Relaxed structures from a DFT study of the gas-phase protolysis SiH3N(CH3)2 + HCOOH → SiH2(N(CH3)2)(OCHO) + H2

They can include metastable forms and fragments. Learned potentials proposed many of the starting structures.

A free molecule (3 C, 9 H, 1 N, 2 O and 1 Si atoms, singlet), relaxed in ωB97X-D3(BJ):
16
pbc="F F F"
C -1.109 -0.372 1.223
H -0.992 -1.466 1.128
H -1.287 -0.132 2.287
H -1.999 -0.084 0.647
N 0.062 0.338 0.734
C 1.287 0.026 1.448
H 2.126 0.619 1.051
H 1.184 0.263 2.522
H 1.554 -1.044 1.362
Si 0.078 1.142 -0.755
H -1.258 1.702 -1.045
H 1.163 2.145 -0.758
O 0.528 0.199 -2.112
C -0.242 -0.828 -2.47
H 0.146 -1.335 -3.377
O -1.239 -1.174 -1.887

The reactants' complex (3 C, 11 H, 1 N, 2 O and 1 Si atoms, singlet), relaxed in ωB97X-D3(BJ):
18
pbc="F F F"
C 1.363 0.914 0.719
H 1.719 1.92 0.428
H 0.968 0.966 1.744
H 2.231 0.232 0.724
N 0.331 0.407 -0.19
C 0.822 0.295 -1.566
H 1.678 -0.399 -1.607
H 0.029 -0.105 -2.215
H 1.15 1.271 -1.974
Si -1.228 1.21 -0.038
H -1.073 2.635 -0.465
H -1.635 1.185 1.382
H -2.189 0.549 -0.945
O -2.055 -1.688 0.945
C -1.131 -2.468 0.941
H -1.229 -3.528 1.256
O 0.109 -2.189 0.569
H 0.142 -1.21 0.293
